Relaxed structures from a DFT study of these cases:
- interstitial Br in CuAl2 (I4/mcm)
- a neutral Al vacancy in CuAl2 (I4/mcm)
- Br trapped at a vacancy of Al in CuAl2 (I4/mcm)
- a neutral Cu vacancy in CuAl2 (I4/mcm)
- Br trapped at a vacancy of Cu in CuAl2 (I4/mcm)
- Br migration by the interstitial mechanism in CuAl2 (I4/mcm)

They can include metastable forms, forms that only their symmetry keeps from distorting, and reference structures, such as a clean host or a free molecule. Many lattices were held, and may come from another functional. Learned potentials proposed many of the starting structures, and made any amorphous part.

A free molecule (2 Br atoms), relaxed in r2SCAN:
2
pbc="F F F"
Br 0 0 -1.143
Br 0 0 1.143

A free molecule (2 Br atoms), relaxed in PBEsol:
2
pbc="F F F"
Br 0 0 -1.142
Br 0 0 1.142

A free molecule (1 Br and 1 H atoms), relaxed in r2SCAN:
2
pbc="F F F"
H 0 0 -0.71
Br 0 0 0.71

A free molecule (1 Br and 1 H atoms), relaxed in PBEsol:
2
pbc="F F F"
H 0 0 -0.716
Br 0 0 0.716

A supercell (64 Al, 1 Br and 32 Cu atoms), relaxed in r2SCAN:
97
Lattice="0 -11.996 0 11.996 0 0 -5.998 -5.998 9.5943" pbc="T T T"
Al 4.008 -10.986 0.017
Al 0.979 -9.916 0.027
Al 6.941 -9.938 0.007
Al 5.057 -8.053 0.007
Al 11.019 -8.075 0.027
Al 7.989 -7.005 0.015
Al 6.918 -3.976 0.027
Al 5.078 -2.019 0.027
Al 9.848 -5.147 0.102
Al 1.464 -4.459 0.088
Al 10.534 -1.533 0.088
Al 2.15 -0.849 0.102
Cu 0.01 -11.978 1.209
Cu 6.001 -11.979 1.212
Cu 3.015 -8.993 1.211
Cu 8.983 -8.994 1.21
Cu -0.006 -6.012 1.208
Cu 6 -6.011 1.21
Cu 3.016 -2.988 1.21
Cu 8.982 -3.005 1.207
Al 3.966 -12.957 2.397
Al 2.037 -11.028 2.396
Al 8.008 -11.003 2.415
Al -0.959 -9.938 2.402
Al 5.053 -9.941 2.405
Al 0.959 -8.053 2.402
Al 6.945 -8.049 2.405
Al 3.991 -6.987 2.415
Al 9.961 -6.962 2.397
Al 8.032 -5.033 2.396
Al 5.056 -3.957 2.402
Al -0.944 -3.942 2.401
Al 0.945 -2.053 2.401
Al 6.941 -2.039 2.402
Al 9.89 -12.887 2.549
Al 2.107 -5.105 2.548
Cu -0.005 -11.988 3.597
Cu 5.996 -12.001 3.596
Cu 2.993 -8.998 3.596
Cu 9.003 -8.993 3.597
Cu 0.005 -6.004 3.597
Cu 6.001 -5.991 3.597
Cu 3.006 -3.003 3.598
Cu 8.99 -2.993 3.597
Al 3.888 -11.106 4.634
Al 8.109 -6.885 4.635
Al 5.041 -14.051 4.795
Al -0.947 -14.049 4.79
Al 2 -12.994 4.79
Al 8.038 -12.954 4.799
Al -2.041 -11.036 4.798
Al 0.944 -9.953 4.795
Al 6.947 -9.946 4.795
Al -0.944 -8.04 4.796
Al 5.048 -8.047 4.795
Al 2.039 -6.956 4.799
Al -2 -4.998 4.789
Al 3.958 -5.039 4.798
Al 0.946 -3.945 4.791
Al 6.955 -3.942 4.796
Cu -2.988 -14.995 5.985
Cu 2.987 -14.997 5.983
Cu -0.003 -12.008 5.983
Cu 6.006 -12.012 5.985
Cu -2.984 -9.006 5.986
Cu 2.982 -8.988 5.985
Cu -0.001 -5.987 5.985
Cu 5.988 -5.982 5.986
Al -3.85 -11.145 7.097
Al 4.537 -10.457 7.095
Al 7.459 -7.535 7.095
Al 3.848 -6.848 7.096
Al -0.943 -15.937 7.178
Al 5.026 -15.912 7.165
Al 0.943 -14.051 7.178
Al 6.971 -14.075 7.167
Al -1.987 -13.008 7.171
Al 3.923 -13.039 7.2
Al 1.955 -11.071 7.2
Al -0.919 -9.968 7.165
Al 0.919 -8.024 7.167
Al -1.956 -6.921 7.201
Al -3.922 -4.955 7.201
Al 1.986 -4.986 7.172
Cu -2.971 -14.996 8.394
Cu 2.972 -14.993 8.392
Cu 6.003 -12.122 8.396
Cu 0.002 -12.022 8.392
Cu -2.871 -9.001 8.395
Cu 2.872 -8.992 8.396
Br 5.997 -8.995 8.398
Cu -0.002 -5.969 8.395
Cu 5.993 -5.868 8.395
Al 3.916 -16.95 9.59
Al -3.913 -13.035 9.589
Al -1.956 -11.077 9.59
Al 1.958 -6.912 9.589

A supercell (64 Al, 1 Br and 32 Cu atoms), relaxed in r2SCAN:
97
Lattice="0 -11.996 0 11.996 0 0 -5.998 -5.998 9.5943" pbc="T T T"
Al 4 -10.96 0.025
Al 5.044 -8.015 0.029
Al 11.02 -7.999 0.038
Al 2.085 -6.967 0.05
Al 8.026 -6.981 0.007
Al 3.999 -5.079 0.018
Al 5.071 -2.045 0.023
Al 6.909 -9.895 0.116
Al 0.984 -9.846 0.066
Al 9.906 -5.1 0.069
Al 1.304 -4.3 0.067
Al 10.643 -1.641 0.063
Al 2.149 -0.814 0.121
Al 9.871 -11.012 0.335
Cu 0.029 -11.963 1.2
Cu 6.001 -11.979 1.203
Cu 3.018 -8.976 1.215
Cu 9.003 -8.944 1.243
Cu 0.003 -5.991 1.218
Cu 6.015 -5.98 1.207
Cu 3.002 -2.972 1.185
Cu 8.987 -2.997 1.198
Al 3.954 -12.951 2.385
Al 2.05 -11.033 2.402
Al 8.015 -10.994 2.449
Al 5.079 -9.924 2.414
Al 0.971 -8.03 2.427
Al 6.996 -7.989 2.4
Al 3.991 -6.954 2.396
Al 9.947 -6.927 2.428
Al 8.052 -5.044 2.387
Al -0.947 -3.926 2.398
Al 5.053 -3.933 2.358
Al 0.955 -2.033 2.363
Al 6.938 -2.045 2.367
Al 9.904 -12.888 2.517
Al -0.916 -9.901 2.475
Al 2.098 -5.097 2.484
Cu 0.003 -11.999 3.587
Cu 5.995 -12.007 3.579
Cu 3.001 -9.01 3.579
Cu 9.013 -8.968 3.631
Cu -0.002 -6.001 3.593
Cu 6.033 -5.972 3.6
Cu 2.995 -2.998 3.578
Cu 8.983 -2.987 3.573
Al 5.14 -8.099 4.577
Al 3.949 -5.042 4.621
Al 5.02 -14.017 4.734
Al 3.885 -11.144 4.667
Al -2.088 -5.055 4.743
Al 0.893 -3.91 4.662
Al 6.955 -3.922 4.729
Al -0.969 -14.041 4.763
Al 1.999 -13.032 4.785
Al 8.057 -12.927 4.753
Al -2.017 -11.039 4.797
Al 0.904 -9.987 4.773
Al 7.016 -9.986 4.784
Al -0.957 -8.055 4.798
Al 2.042 -6.968 4.842
Al 7.99 -6.975 4.886
Cu 2.892 -9.147 5.929
Cu 3.017 -15.074 5.998
Cu -3.01 -15.009 5.96
Cu -0.002 -12.046 5.982
Cu 6.002 -11.972 5.965
Cu -2.964 -9.033 6.005
Cu -0.103 -6.045 5.967
Cu 5.892 -5.883 5.995
Al 4.286 -7.599 6.97
Al 5.411 -15.491 7.083
Al -3.852 -11.111 7.132
Al 4.648 -10.368 7.15
Al -1.101 -15.972 7.155
Al 0.923 -14.019 7.211
Al 7.239 -13.77 7.2
Al -1.992 -13.001 7.177
Al 3.928 -13.02 7.191
Al 1.975 -11.121 7.196
Al -0.912 -9.998 7.163
Al 0.92 -8.051 7.185
Al -2.1 -6.979 7.194
Al -3.984 -5.016 7.188
Al 1.393 -4.626 7.167
Al 3.719 -5.283 7.32
Br 6.505 -8.474 8.036
Cu 3.02 -15.066 8.419
Cu -2.971 -14.985 8.408
Cu -0.005 -12.025 8.399
Cu 5.999 -11.994 8.405
Cu -2.852 -9.052 8.397
Cu 2.936 -9.046 8.394
Cu -0.095 -6.029 8.402
Cu 5.897 -5.663 8.414
Al 1.967 -6.935 9.548
Al 0.943 -9.969 9.59

A supercell (64 Al, 1 Br and 32 Cu atoms), relaxed in r2SCAN:
97
Lattice="0 -11.996 0 11.996 0 0 -5.998 -5.998 9.5943" pbc="T T T"
Al 6.974 -9.99 0.024
Al 8.09 -6.951 0.036
Al 4.032 -5.041 0.017
Al 9.967 -5.034 0.005
Al 6.985 -3.954 0.011
Al 5.118 -2.035 0.032
Al 8.035 -0.953 0.009
Al 2.029 -0.93 0.019
Al 9.914 -11.056 0.061
Al 0.961 -9.95 0.053
Al 5.117 -8.091 0.129
Al 11.002 -8.093 0.065
Al 2.064 -6.926 0.219
Al 0.837 -3.886 0.24
Cu 0 -11.995 1.207
Cu 5.996 -11.997 1.203
Cu 3.008 -8.996 1.206
Cu 9 -9.001 1.235
Cu -0.019 -6.017 1.206
Cu 6.023 -5.997 1.213
Cu 2.991 -3.015 1.176
Cu 9.013 -2.994 1.196
Al 3.944 -12.958 2.373
Al 9.956 -12.938 2.388
Al 2.07 -11.043 2.406
Al 8.048 -11.049 2.369
Al -0.945 -9.952 2.408
Al 5.025 -9.964 2.376
Al 0.945 -8.069 2.441
Al 6.958 -8.033 2.394
Al 9.943 -6.959 2.425
Al 3.956 -6.94 2.411
Al 2.048 -5.052 2.426
Al 8.066 -5.047 2.393
Al -0.974 -3.968 2.421
Al 5.049 -3.954 2.391
Al 6.941 -2.072 2.354
Al 0.958 -2.035 2.405
Cu 0.029 -11.999 3.588
Cu 5.98 -12.016 3.586
Cu 3.017 -8.992 3.605
Cu 8.996 -9.015 3.622
Cu -0.003 -6.001 3.592
Cu 5.996 -6 3.593
Cu 2.997 -3.008 3.563
Cu 9.004 -3.001 3.591
Al 8.065 -12.923 4.573
Al 6.837 -9.886 4.553
Al -0.88 -14.092 4.669
Al 5.003 -14.095 4.729
Al 3.916 -5.06 4.739
Al 6.958 -3.954 4.745
Al 2.095 -12.95 4.764
Al -1.961 -11.042 4.782
Al 3.974 -11.033 4.794
Al 0.989 -9.953 4.789
Al -0.878 -8.034 4.765
Al 5.028 -8.013 4.837
Al 2.036 -6.952 4.788
Al 8.027 -6.933 4.781
Al -2.054 -5.043 4.803
Al 0.976 -3.995 4.774
Cu -3.026 -14.951 5.992
Cu 2.966 -15.016 5.962
Cu 5.955 -12.158 5.973
Cu 0.1 -11.979 5.976
Cu 2.986 -8.975 5.991
Cu -2.826 -8.848 5.968
Cu -0.001 -5.993 5.987
Cu 5.966 -5.944 5.971
Al 4.73 -16.198 7.196
Al -0.933 -16.011 7.195
Al 6.532 -14.44 7.198
Al 1.091 -14.047 7.197
Al -1.392 -13.411 7.195
Al 3.906 -12.989 7.195
Al -3.72 -12.704 7.193
Al 2.094 -11.021 7.198
Br -4.234 -10.401 7.192
Al -0.811 -9.918 7.198
Al 4.944 -9.948 7.197
Al 0.991 -7.989 7.196
Al 6.907 -7.822 7.2
Al 3.923 -6.95 7.196
Al -2.033 -6.841 7.195
Al 2.014 -5.056 7.196
Al -3.979 -5.015 7.196
Cu -3.028 -14.951 8.396
Cu 2.964 -15.014 8.432
Cu 5.947 -12.146 8.416
Cu 0.096 -11.978 8.42
Cu 2.985 -8.975 8.402
Cu -2.832 -8.841 8.424
Cu 0.001 -5.991 8.404
Cu 5.962 -5.941 8.423
Al -2.054 -17.036 9.588
Al 5.025 -8.009 9.558

A supercell (64 Al, 1 Br and 32 Cu atoms), relaxed in r2SCAN:
97
Lattice="0 -11.996 0 11.996 0 0 -5.998 -5.998 9.5943" pbc="T T T"
Al 9.891 -11.018 0.001
Al 4.421 -10.399 0
Al 0.963 -9.969 -0.001
Al 7.019 -9.949 0.002
Al 11.036 -8.095 0.001
Al 5.065 -7.92 0
Al 8.049 -7.013 0.001
Al 9.934 -5.113 0.001
Al 7.262 -4.256 0.001
Al 5.525 -2.444 0.007
Al 10.73 -1.787 0.003
Al 1.437 -1.296 0.004
Al 8.02 -0.956 0.003
Al 3.765 -0.725 -0.001
Cu -0.095 -11.97 1.244
Cu 5.946 -12.041 1.215
Cu 8.992 -9.01 1.211
Cu 2.968 -8.946 1.215
Cu -0.017 -6.077 1.207
Cu 6.043 -6.027 1.219
Cu 9.052 -3.029 1.227
Cu 3.21 -2.893 1.217
Al 2.026 -11.042 2.369
Al 8.013 -11.029 2.415
Al -0.977 -9.952 2.412
Al 0.944 -8.065 2.406
Al 6.983 -8.049 2.422
Al 4.019 -6.985 2.424
Al 9.959 -6.986 2.412
Al 7.007 -2.033 2.443
Al 9.893 -12.929 2.493
Al 5.098 -9.912 2.526
Al 2.132 -5.097 2.458
Al 8.096 -5.074 2.462
Al -0.983 -3.98 2.488
Al 5.114 -3.964 2.451
Al 0.911 -2.044 2.586
Al 3.954 -12.913 2.657
Cu -0.011 -11.976 3.629
Cu 6.023 -12 3.63
Cu 2.997 -9.008 3.587
Cu 9.009 -9.007 3.614
Cu 0.033 -6.001 3.57
Cu 6.025 -5.992 3.599
Cu 3.006 -3.022 3.585
Cu 8.989 -3.001 3.633
Al -0.92 -8.068 4.743
Al -0.941 -14.048 4.802
Al 2.063 -12.947 4.827
Al 8.056 -12.949 4.821
Al -2.042 -11.046 4.811
Al 3.954 -11.048 4.801
Al 0.96 -9.954 4.771
Al 6.964 -9.954 4.81
Al 5.05 -8.045 4.791
Al 2.06 -6.954 4.772
Al 8.063 -6.944 4.764
Al -2.037 -5.049 4.791
Al 3.953 -5.049 4.782
Al 0.97 -3.964 4.789
Al 6.961 -3.953 4.821
Al 5.078 -14.063 4.854
Cu -2.996 -15.004 6.004
Cu 3.011 -15.008 5.981
Cu 0.027 -11.992 5.996
Cu 6.026 -11.99 6.025
Cu -2.992 -9.019 6.01
Cu 2.985 -9.002 5.961
Cu 0.03 -6.009 5.968
Cu 5.985 -5.972 5.965
Al -2.046 -6.91 6.936
Al 6.91 -8.032 7.005
Al -0.898 -15.914 7.069
Al -3.86 -11.102 7.127
Al 2.096 -11.071 7.133
Al -0.884 -9.961 7.144
Al 5.009 -9.974 7.104
Al 3.898 -6.936 7.104
Al 5.022 -15.949 7.184
Al 6.944 -14.063 7.184
Al 0.985 -14.047 7.172
Al -1.974 -12.985 7.168
Al 3.957 -12.983 7.183
Al 1.009 -8.031 7.158
Al -3.973 -5.04 7.223
Al 2.018 -5.035 7.183
Cu 2.992 -15.009 8.383
Cu -3.025 -14.942 8.374
Cu 5.978 -12.084 8.385
Cu 0.048 -12.022 8.375
Cu 3.054 -9.024 8.37
Cu -2.784 -8.883 8.377
Cu -0.051 -6.042 8.386
Cu 5.906 -5.973 8.352
Al -3.923 -12.941 9.593
Al -1.965 -11.055 9.593
Br -5.182 -9.806 9.566

A supercell (63 Al, 1 Br and 32 Cu atoms), relaxed in r2SCAN:
96
Lattice="0 -11.996 0 11.996 0 0 -5.998 -5.998 9.5943" pbc="T T T"
Al 4.005 -10.971 0.018
Al 9.935 -11.016 0.004
Al 0.967 -9.941 0.008
Al 11.008 -8.101 0.036
Al 5.035 -8.034 0.019
Al 7.97 -7.004 0.017
Al 2.03 -6.946 0.005
Al 3.944 -5.031 0.001
Al 6.943 -3.966 0.009
Al 5.101 -2.014 0.036
Al 10.758 -1.761 0.045
Al 8.016 -0.94 0.005
Al 9.836 -5.14 0.081
Al 2.14 -0.841 0.078
Cu 0.01 -11.997 1.214
Cu 6.016 -11.971 1.21
Cu 2.99 -8.964 1.206
Cu 8.967 -9.016 1.205
Cu -0.056 -6.055 1.205
Cu 5.96 -5.988 1.206
Cu 9.001 -3.007 1.214
Cu 3.052 -2.946 1.198
Al 1.98 -4.982 2.302
Al 3.979 -12.941 2.403
Al 2.039 -11.024 2.399
Al 8.013 -11.014 2.415
Al -0.968 -9.959 2.4
Al 5.047 -9.939 2.41
Al 0.937 -8.064 2.412
Al 6.936 -8.047 2.408
Al 9.937 -6.98 2.403
Al 3.919 -6.921 2.418
Al 8.022 -5.037 2.399
Al -0.94 -3.969 2.416
Al 5.062 -3.937 2.41
Al 0.968 -2.059 2.414
Al 6.96 -2.035 2.402
Al 9.912 -12.911 2.477
Cu 0.002 -12.005 3.603
Cu 6.005 -11.997 3.604
Cu 2.998 -8.992 3.596
Cu 8.995 -9.005 3.6
Cu 0.011 -6.017 3.589
Cu 5.991 -5.998 3.595
Cu 3.016 -3.015 3.586
Cu 9.005 -3.001 3.605
Al 3.898 -11.109 4.676
Al 8.106 -6.898 4.676
Al -0.919 -14.077 4.769
Al 5.045 -14.047 4.798
Al 2.022 -12.999 4.795
Al 8.052 -12.967 4.79
Al -2.031 -11.053 4.788
Al 0.944 -9.955 4.791
Al 6.952 -9.954 4.819
Al 5.051 -8.053 4.791
Al -0.952 -8.047 4.797
Al 2.049 -6.949 4.791
Al 3.947 -5.051 4.79
Al -2 -5.024 4.797
Al 0.988 -3.99 4.786
Al 6.954 -3.945 4.792
Cu -2.983 -15.012 5.992
Cu 3 -15.014 5.988
Cu 0.015 -12.013 5.99
Cu 6.016 -12.014 5.998
Cu -2.985 -9.015 5.995
Cu 2.986 -8.995 5.982
Cu 0.016 -6.004 5.991
Cu 5.99 -5.988 5.982
Al -3.796 -11.2 7.052
Al 4.702 -10.282 7.104
Al 7.278 -7.706 7.103
Al 5.032 -15.952 7.195
Al -0.941 -15.946 7.187
Al 0.948 -14.055 7.186
Al 6.961 -14.082 7.164
Al -1.939 -13.057 7.172
Al 3.911 -12.992 7.175
Al 1.997 -11.056 7.202
Al -0.916 -9.962 7.16
Al 0.954 -8.034 7.197
Al -2.006 -6.912 7.175
Al 3.923 -6.924 7.163
Al -3.942 -4.998 7.202
Al 2.037 -5.039 7.19
Cu -2.996 -14.985 8.401
Cu 2.981 -14.999 8.392
Cu 5.959 -12.141 8.399
Cu -0.011 -11.998 8.399
Cu -2.854 -8.959 8.393
Cu 2.975 -9.005 8.398
Cu 0.002 -5.982 8.396
Cu 6.007 -5.976 8.4
Br 6.493 -9.492 8.754
Al 0.933 -15.931 9.593

A supercell (63 Al, 1 Br and 32 Cu atoms), relaxed in r2SCAN:
96
Lattice="0 -11.996 0 11.996 0 0 -5.998 -5.998 9.5943" pbc="T T T"
Al 9.945 -11.04 0
Al 11.037 -8.066 0
Al 5.048 -8.049 0
Al 2.071 -6.995 0
Al 8.017 -6.981 0.001
Al 3.996 -5.07 0
Al 9.866 -5.098 0.001
Al 6.964 -3.959 -0.001
Al 5.069 -2.04 0
Al 10.928 -1.932 0.004
Al 2.099 -0.868 0.001
Al 8.04 -0.95 -0.001
Cu 0.004 -12.021 1.206
Cu 6.002 -11.995 1.201
Cu 2.998 -9.008 1.197
Cu 8.998 -9 1.2
Cu -0.031 -6.049 1.216
Cu 6.006 -5.999 1.2
Cu 3.052 -2.967 1.213
Cu 9.018 -3.004 1.204
Al 3.962 -12.934 2.415
Al 9.941 -12.941 2.438
Al 2.037 -11.043 2.403
Al 8.036 -11.033 2.387
Al -0.959 -9.955 2.397
Al 5.048 -9.951 2.394
Al 0.947 -8.058 2.411
Al 6.952 -8.05 2.396
Al 4.011 -7.014 2.406
Al 9.935 -6.959 2.415
Al 8.041 -5.037 2.405
Al 5.058 -3.949 2.412
Al 6.953 -2.041 2.396
Al 2.13 -5.129 2.512
Al -1.001 -3.944 2.505
Al 0.945 -2.001 2.504
Cu -0.008 -11.973 3.619
Cu 6.004 -11.992 3.6
Cu 2.993 -9.009 3.587
Cu 8.995 -9.001 3.599
Cu 0.005 -5.986 3.595
Cu 6.004 -5.995 3.589
Cu 2.987 -3.006 3.591
Cu 8.97 -2.987 3.618
Al -0.954 -14.04 4.798
Al 5.038 -14.032 4.796
Al 8.044 -12.95 4.796
Al 2.051 -12.94 4.827
Al 3.94 -11.052 4.766
Al -2.042 -11.042 4.797
Al 0.939 -9.94 4.796
Al 6.941 -9.939 4.781
Al -0.961 -8.037 4.797
Al 5.04 -8.04 4.795
Al 2.045 -6.955 4.794
Al 8.05 -6.937 4.764
Al -2.057 -5.049 4.826
Al 3.951 -5.046 4.795
Al 0.946 -3.945 4.814
Al 6.938 -3.939 4.797
Cu -3.002 -15.002 6.005
Cu 2.998 -15.001 5.992
Cu 0.011 -11.992 6.007
Cu 6.006 -11.981 6
Cu -3.013 -9.002 5.999
Cu 2.972 -8.991 5.974
Cu 0.006 -5.997 5.994
Cu 5.986 -5.969 5.975
Al -3.86 -11.132 7.072
Al 4.999 -9.939 7.085
Al 6.947 -7.992 7.087
Al -0.949 -15.95 7.199
Al 5.04 -15.952 7.198
Al 6.948 -14.056 7.182
Al 0.955 -14.047 7.2
Al -1.979 -13.015 7.188
Al 3.938 -12.958 7.176
Al 2.047 -11.037 7.19
Al -0.939 -9.947 7.182
Al 0.958 -8.04 7.198
Al -2.037 -6.936 7.177
Al 3.946 -6.947 7.157
Al -3.959 -5.044 7.189
Al 2.04 -5.039 7.205
Cu -2.998 -15.005 8.394
Cu 3.001 -14.998 8.392
Cu 0.012 -11.996 8.396
Cu 5.967 -12.047 8.377
Cu -2.946 -8.966 8.377
Cu 3.024 -9.003 8.388
Cu 0.004 -5.999 8.393
Cu 6.003 -6.022 8.391
Al -2.016 -17.015 9.593
Al -5.04 -15.961 9.593
Al 0.952 -15.945 9.592
Br -5.165 -9.83 9.573

A supercell (64 Al, 1 Br and 31 Cu atoms), relaxed in r2SCAN:
96
Lattice="0 -11.996 0 11.996 0 0 -5.998 -5.998 9.5943" pbc="T T T"
Cu 0.003 -11.999 1.18
Cu 6.004 -12.015 1.191
Cu 3.049 -9.043 1.193
Cu 8.973 -9.009 1.176
Al 0.013 -6.064 1.248
Cu 5.978 -6.007 1.191
Cu 2.989 -3.022 1.198
Cu 8.952 -2.963 1.192
Al 2.142 -11.153 2.314
Al -1.251 -10.242 2.336
Al 4.015 -13.016 2.387
Al 9.937 -12.972 2.393
Al 7.997 -11.054 2.397
Al 5.095 -9.979 2.366
Al 6.934 -8.035 2.392
Al 3.972 -6.995 2.386
Al 9.735 -6.895 2.355
Al 7.951 -4.958 2.384
Al 5.037 -3.958 2.377
Al -1.015 -3.814 2.385
Al 0.978 -2.036 2.393
Al 6.917 -2.048 2.407
Al 2.122 -5.019 2.469
Br 0.468 -8.546 3.279
Cu 0.008 -12.021 3.592
Cu 5.999 -12.001 3.606
Cu 3.161 -9.04 3.6
Cu 8.959 -9.005 3.596
Cu 5.98 -5.989 3.593
Cu -0.058 -5.765 3.6
Cu 3.016 -2.985 3.607
Cu 8.952 -2.971 3.605
Al -0.982 -14.017 4.805
Al 5.055 -14.023 4.816
Al 2.067 -12.986 4.797
Al 8.021 -12.947 4.816
Al -2.075 -11.074 4.829
Al 4 -11.084 4.824
Al 6.956 -9.966 4.816
Al 5.09 -8.027 4.825
Al -1.313 -7.672 4.846
Al 7.989 -6.939 4.795
Al -2.113 -4.996 4.804
Al 4.039 -4.948 4.811
Al 0.966 -3.874 4.841
Al 6.937 -3.93 4.807
Al 1.33 -10.319 4.862
Al 2.188 -6.802 4.938
Cu -3.001 -14.977 6.001
Cu 3.018 -14.97 6.009
Cu 0 -11.988 6.006
Cu 6.015 -11.986 6.025
Cu -2.993 -8.994 6.007
Cu 3.021 -8.974 5.997
Cu 0.017 -5.974 5.991
Cu 6.01 -5.98 6
Al -0.955 -15.948 7.186
Al 5.074 -15.925 7.214
Al 0.941 -14.044 7.193
Al 6.976 -14.02 7.202
Al 3.994 -12.954 7.226
Al -2.038 -12.947 7.193
Al -3.946 -11.039 7.215
Al 5.048 -9.956 7.211
Al -0.925 -9.924 7.204
Al 6.94 -8.05 7.191
Al 0.958 -8.033 7.172
Al 3.971 -6.947 7.203
Al -3.969 -5.01 7.2
Al 2.044 -5.03 7.2
Al 2.107 -11.084 7.3
Al -2.086 -6.893 7.291
Cu -2.971 -15.012 8.39
Cu 2.974 -15.005 8.378
Cu 0.005 -11.993 8.392
Cu -2.989 -8.988 8.391
Cu 2.996 -8.982 8.389
Cu 0.002 -5.998 8.386
Cu 6.001 -6.002 8.385
Cu 6.016 -11.99 8.454
Al 3.907 -17.087 9.495
Al 5.017 -14.145 9.517
Al -3.827 -12.984 9.545
Al -2.025 -17.057 9.585
Al -5.004 -15.963 9.576
Al 0.942 -15.967 9.583
Al -0.937 -14.047 9.576
Al 2.031 -12.957 9.588
Al -2.024 -11.016 9.581
Al 3.897 -10.996 9.589
Al -5.038 -9.873 9.565
Al 0.933 -9.939 9.581
Al -0.952 -8.048 9.586
Al 5.02 -8.03 9.589
Al -3.954 -6.959 9.593
Al 2.005 -6.973 9.58

A supercell (64 Al, 1 Br and 31 Cu atoms), relaxed in r2SCAN:
96
Lattice="0 -11.996 0 11.996 0 0 -5.998 -5.998 9.5943" pbc="T T T"
Al 6.948 -9.972 0.002
Al 8.065 -6.952 0.001
Al 4.057 -4.952 0.012
Al 6.95 -3.934 0.005
Al 5.048 -2.034 0.005
Al 8.013 -0.944 -0.001
Cu 0.012 -11.976 1.191
Cu 5.99 -11.987 1.196
Cu 3.076 -9.028 1.169
Cu 9.004 -9.013 1.197
Al 0.002 -6.039 1.227
Cu 6.033 -5.992 1.202
Cu 2.999 -2.994 1.208
Cu 8.964 -2.952 1.193
Al 4.022 -13.005 2.408
Al 9.961 -12.951 2.403
Al 2.125 -11.173 2.402
Al 8.025 -11.059 2.407
Al -1.086 -10.095 2.401
Al 5.073 -9.954 2.399
Br 0.92 -8.307 2.369
Al 6.969 -8.04 2.402
Al 4.041 -6.958 2.39
Al 8.018 -4.982 2.397
Al 5.06 -3.939 2.414
Al -1.003 -3.829 2.415
Al 0.97 -2.023 2.405
Al 6.938 -2.017 2.402
Al 9.81 -6.941 2.462
Al 2.133 -5.002 2.453
Cu 0.016 -11.969 3.61
Cu 5.996 -11.982 3.614
Cu 3.076 -9.032 3.613
Cu 9.013 -9.023 3.616
Cu 6.021 -5.994 3.598
Cu -0.053 -5.875 3.608
Cu 3.005 -2.98 3.608
Cu 8.963 -2.965 3.605
Al -0.969 -14.027 4.798
Al 5.044 -14.027 4.808
Al 2.047 -12.944 4.812
Al 8.016 -12.948 4.8
Al -2.051 -11.065 4.849
Al 3.96 -11.062 4.823
Al 6.952 -9.965 4.812
Al 5.067 -8.043 4.804
Al 8.046 -6.965 4.812
Al -2.085 -5.02 4.798
Al 4.01 -4.986 4.797
Al 0.946 -3.915 4.813
Al 6.938 -3.937 4.788
Al 0.944 -9.996 4.916
Al -0.993 -8.041 4.886
Al 2.115 -6.852 4.896
Cu -3.011 -14.99 5.996
Cu 2.99 -14.985 5.993
Cu 0.003 -12.02 6.022
Cu 6.002 -11.996 6.031
Cu -3.017 -9.01 6.021
Cu 2.983 -8.978 5.984
Cu -0.008 -5.998 5.982
Cu 6.002 -6.006 5.981
Al -0.968 -15.953 7.187
Al 5.035 -15.96 7.176
Al 0.931 -14.055 7.197
Al 6.934 -14.063 7.181
Al -2.026 -12.958 7.173
Al 3.944 -12.945 7.193
Al -3.95 -11.04 7.201
Al 2.059 -11.043 7.215
Al 5.029 -9.953 7.201
Al -0.94 -9.944 7.201
Al 6.932 -8.067 7.189
Al 0.939 -8.042 7.203
Al -2.049 -6.955 7.207
Al 3.945 -6.944 7.183
Al -3.945 -5.067 7.156
Al 2.034 -5.043 7.192
Cu -3.008 -15.009 8.384
Cu 2.952 -15.01 8.372
Cu 0.02 -11.995 8.406
Cu -2.99 -8.988 8.404
Cu 2.984 -8.968 8.378
Cu -0.005 -5.998 8.381
Cu 5.985 -6.033 8.363
Cu 6.008 -12.013 8.454
Al 4.981 -14.154 9.449
Al -3.742 -12.857 9.403
Al 3.942 -17.059 9.544
Al -5.032 -16.033 9.467
Al -2.047 -17.071 9.578
Al -0.925 -14.036 9.572
Al 3.888 -10.972 9.573
Al -5.041 -9.859 9.562
Al 5.01 -8.019 9.586
Al -3.959 -6.955 9.583
